Relaxed crystal structures

Ge3Si (P-4m2), relaxed in r2SCANh:
{"group": "P-4m2", "cell": {"a": 3.956, "c": 5.593}, "sites": [["Ge", "1a", 0, 0, 0], ["Ge", "2g", 0, 0.5, 0.2555], ["Si", "1c", 0.5, 0.5, 0.5]]}

Ge9Si (I-4), relaxed in r2SCANh:
{"group": "I-4", "cell": {"a": 8.904, "c": 5.634}, "sites": [["Si", "2a", 0, 0, 0], ["Ge", "2c", 0, 0.5, 0.25], ["Ge", "8g", 0.3999, 0.201, -0.0001], ["Ge", "8g", 0.1973, 0.0984, 0.2453]]}

Ge2Si (P43212), relaxed in r2SCANh:
{"group": "P4_32_12", "cell": {"a": 5.818, "c": 7.04}, "sites": [["Si", "4a", 0.0833, 0.0833, 0], ["Ge", "8b", 0.1713, 0.3682, 0.2399]]}

Ge2Si (P42/ncm), relaxed in r2SCANh:
{"group": "P4_2/ncm", "origin": 2, "cell": {"a": 5.314, "c": 9.521}, "sites": [["Si", "4b", 0.75, 0.25, 0.75], ["Ge", "8i", 0.0842, 0.0842, 0.1102]]}

Ge3Si (P3m1), relaxed in r2SCANh:
{"group": "P3m1", "cell": {"a": 3.942, "c": 6.505}, "sites": [["Si", "1b", "1/3", "2/3", 0], ["Ge", "1b", "1/3", "2/3", 0.3703], ["Ge", "1c", "2/3", "1/3", 0.5008], ["Ge", "1c", "2/3", "1/3", 0.8789]]}

Ge3Si (R-3), relaxed in r2SCANh:
{"group": "R-3", "cell": {"a": 9.708, "c": 5.854}, "sites": [["Si", "6c", 0, 0, 0.2962], ["Ge", "18f", 0.2288, -0.0351, 0.2449]]}

Ge7Si (P-43m), relaxed in r2SCANh:
{"group": "P-43m", "cell": {"a": 5.625}, "sites": [["Si", "1a", 0, 0, 0], ["Ge", "3c", 0, 0.5, 0.5], ["Ge", "4e", 0.2472, 0.2472, 0.2472]]}

Ge5Si (C2221), relaxed in r2SCANh:
{"group": "C222_1", "cell": {"a": 8.289, "b": 8.332, "c": 7.049}, "sites": [["Si", "4a", 0.0821, 0, 0], ["Ge", "4b", 0, 0.4158, 0.25], ["Ge", "8c", 0.2671, 0.1001, 0.2391], ["Ge", "8c", 0.6002, 0.7267, 0.4939]]}

Ge2Si (P43212), relaxed in HSEsol:
{"group": "P4_32_12", "cell": {"a": 5.776, "c": 6.947}, "sites": [["Si", "4a", 0.0846, 0.0846, 0], ["Ge", "8b", 0.1717, 0.3666, 0.2455]]}
